Relaxed structures from a DFT study of the step Si-H* + HfCl4 → Si-Cl* + HfHCl3 on Si(100)-(2×1), with one H on each dimer atom

They can include metastable forms, forms that only their symmetry keeps from distorting, and reference structures, such as a clean host or a free molecule. Many lattices were held, and may come from another functional. Learned potentials proposed many of the starting structures, and made any amorphous part.

A slab (1 Cl, 23 H and 56 Si atoms), relaxed in r2SCAN+rVV10 with the first 32 atoms held:
80
Lattice="10.8715 0 0 0 10.8715 0 0 0 21" pbc="T T F"
H 6.239 0.804 4.75
H 7.35 1.914 4.75
H 8.957 3.522 4.75
H 10.068 4.632 4.75
H 0.804 6.239 4.75
H 1.914 7.35 4.75
H 3.522 8.957 4.75
H 4.632 10.068 4.75
H 0.806 0.806 4.756
H 1.912 1.912 4.756
H 3.524 3.524 4.756
H 4.63 4.63 4.756
H 6.242 6.242 4.756
H 7.348 7.348 4.756
H 8.959 8.959 4.756
H 10.066 10.066 4.756
Si 0 0 5.678
Si 5.436 0 5.678
Si 2.718 2.718 5.678
Si 8.154 2.718 5.678
Si 0 5.436 5.678
Si 5.436 5.436 5.678
Si 2.718 8.154 5.678
Si 8.154 8.154 5.678
Si 4.077 1.359 7.037
Si 9.513 1.359 7.037
Si 1.359 4.077 7.037
Si 6.795 4.077 7.037
Si 4.077 6.795 7.037
Si 9.513 6.795 7.037
Si 1.359 9.513 7.037
Si 6.795 9.513 7.037
Si 8.13 0.024 8.393
Si 5.458 2.696 8.393
Si 10.848 2.741 8.393
Si 8.177 5.414 8.392
Si 2.695 5.459 8.393
Si 0.025 8.129 8.392
Si 5.413 8.178 8.393
Si 2.74 10.849 8.392
Si 1.359 1.36 9.666
Si 4.077 4.077 9.667
Si 6.795 6.795 9.666
Si 9.514 9.512 9.662
Si 6.794 1.36 9.832
Si 9.513 4.079 9.831
Si 1.36 6.794 9.835
Si 4.075 9.513 9.831
Si 2.719 2.717 10.982
Si 5.437 5.436 10.981
Si 8.16 8.152 10.979
Si 0.002 10.866 10.978
Si 5.431 0.003 11.229
Si 8.151 2.724 11.23
Si 0.002 5.433 11.234
Si 2.721 8.152 11.235
Si 9.594 1.293 12.461
Si 4 1.436 12.476
Si 1.437 3.997 12.474
Si 6.717 4.156 12.475
Si 4.157 6.717 12.474
Si 9.438 6.868 12.474
Si 6.861 9.432 12.461
Si 1.286 9.588 12.473
Si 2.211 0.506 13.693
Si 0.508 2.208 13.695
Si 4.931 3.224 13.695
Si 3.228 4.927 13.691
Si 7.648 5.944 13.694
Si 5.946 7.646 13.694
Si 10.369 8.658 13.688
Si 8.664 10.363 13.652
H 2.588 0.126 15.086
H 0.122 2.586 15.085
H 5.308 2.847 15.088
H 2.849 5.306 15.084
H 8.026 5.566 15.087
H 5.568 8.032 15.084
H 10.718 8.309 15.095
Cl 8.116 0.037 15.585

A slab (1 Cl, 23 H and 56 Si atoms), relaxed in rev-vdW-DF2 with the first 32 atoms held:
80
Lattice="10.8715 0 0 0 10.8715 0 0 0 21" pbc="T T F"
H 6.239 0.804 4.75
H 7.35 1.914 4.75
H 8.957 3.522 4.75
H 10.068 4.632 4.75
H 0.804 6.239 4.75
H 1.914 7.35 4.75
H 3.522 8.957 4.75
H 4.632 10.068 4.75
H 0.806 0.806 4.756
H 1.912 1.912 4.756
H 3.524 3.524 4.756
H 4.63 4.63 4.756
H 6.242 6.242 4.756
H 7.348 7.348 4.756
H 8.959 8.959 4.756
H 10.066 10.066 4.756
Si 0 0 5.678
Si 5.436 0 5.678
Si 2.718 2.718 5.678
Si 8.154 2.718 5.678
Si 0 5.436 5.678
Si 5.436 5.436 5.678
Si 2.718 8.154 5.678
Si 8.154 8.154 5.678
Si 4.077 1.359 7.037
Si 9.513 1.359 7.037
Si 1.359 4.077 7.037
Si 6.795 4.077 7.037
Si 4.077 6.795 7.037
Si 9.513 6.795 7.037
Si 1.359 9.513 7.037
Si 6.795 9.513 7.037
Si 8.13 0.024 8.403
Si 5.458 2.696 8.403
Si 10.848 2.741 8.404
Si 8.177 5.414 8.403
Si 2.695 5.459 8.404
Si 0.025 8.129 8.403
Si 5.413 8.177 8.404
Si 2.74 10.849 8.403
Si 1.36 1.36 9.688
Si 4.077 4.077 9.689
Si 6.795 6.795 9.688
Si 9.514 9.511 9.684
Si 9.513 4.08 9.849
Si 4.074 9.512 9.849
Si 6.795 1.36 9.85
Si 1.361 6.794 9.853
Si 2.719 2.717 11.014
Si 5.437 5.436 11.013
Si 8.16 8.151 11.011
Si 0.003 10.866 11.009
Si 5.43 0.004 11.255
Si 8.151 2.725 11.256
Si 0.002 5.433 11.261
Si 2.721 8.152 11.261
Si 9.594 1.297 12.498
Si 4.002 1.435 12.515
Si 1.435 3.999 12.514
Si 6.719 4.153 12.515
Si 4.155 6.719 12.514
Si 9.44 6.865 12.514
Si 6.857 9.433 12.498
Si 1.288 9.586 12.513
Si 2.214 0.503 13.745
Si 0.505 2.212 13.746
Si 4.934 3.22 13.747
Si 3.225 4.93 13.743
Si 7.651 5.94 13.746
Si 5.942 7.65 13.746
Si 10.373 8.654 13.74
Si 8.662 10.365 13.695
H 2.599 0.116 15.147
H 0.111 2.598 15.145
H 5.32 2.834 15.148
H 2.837 5.317 15.145
H 8.037 5.555 15.148
H 5.556 8.044 15.145
H 10.728 8.299 15.158
Cl 8.1 0.056 15.641

A slab (1 Cl, 23 H and 56 Si atoms), relaxed in PBEsol with the first 32 atoms held:
80
Lattice="10.8715 0 0 0 10.8715 0 0 0 21" pbc="T T F"
H 6.239 0.804 4.75
H 7.35 1.914 4.75
H 8.957 3.522 4.75
H 10.068 4.632 4.75
H 0.804 6.239 4.75
H 1.914 7.35 4.75
H 3.522 8.957 4.75
H 4.632 10.068 4.75
H 0.806 0.806 4.756
H 1.912 1.912 4.756
H 3.524 3.524 4.756
H 4.63 4.63 4.756
H 6.242 6.242 4.756
H 7.348 7.348 4.756
H 8.959 8.959 4.756
H 10.066 10.066 4.756
Si 0 0 5.678
Si 5.436 0 5.678
Si 2.718 2.718 5.678
Si 8.154 2.718 5.678
Si 0 5.436 5.678
Si 5.436 5.436 5.678
Si 2.718 8.154 5.678
Si 8.154 8.154 5.678
Si 4.077 1.359 7.037
Si 9.513 1.359 7.037
Si 1.359 4.077 7.037
Si 6.795 4.077 7.037
Si 4.077 6.795 7.037
Si 9.513 6.795 7.037
Si 1.359 9.513 7.037
Si 6.795 9.513 7.037
Si 8.129 0.025 8.392
Si 5.46 2.694 8.392
Si 10.847 2.743 8.392
Si 8.178 5.413 8.391
Si 2.693 5.46 8.392
Si 0.026 8.128 8.392
Si 5.412 8.179 8.392
Si 2.741 10.848 8.392
Si 1.358 1.359 9.664
Si 4.077 4.077 9.663
Si 6.795 6.797 9.664
Si 9.513 9.512 9.659
Si 6.795 1.36 9.831
Si 9.512 4.079 9.83
Si 1.36 6.794 9.834
Si 4.075 9.512 9.83
Si 2.719 2.717 10.98
Si 5.437 5.436 10.978
Si 8.161 8.153 10.979
Si 0.001 10.865 10.977
Si 5.431 0.003 11.226
Si 8.151 2.724 11.227
Si 0.002 5.432 11.23
Si 2.722 8.152 11.232
Si 9.593 1.294 12.459
Si 4.001 1.436 12.47
Si 1.436 3.998 12.469
Si 6.717 4.155 12.469
Si 4.157 6.717 12.469
Si 9.44 6.866 12.47
Si 6.86 9.433 12.46
Si 1.287 9.587 12.468
Si 8.667 10.359 13.65
Si 2.209 0.508 13.684
Si 0.512 2.206 13.685
Si 4.928 3.227 13.685
Si 3.23 4.924 13.682
Si 7.645 5.945 13.684
Si 5.948 7.642 13.686
Si 10.368 8.658 13.679
H 2.584 0.13 15.092
H 0.127 2.581 15.091
H 5.306 2.85 15.093
H 2.853 5.302 15.09
H 8.022 5.568 15.092
H 5.571 8.026 15.091
H 10.718 8.31 15.101
Cl 8.139 0.015 15.599
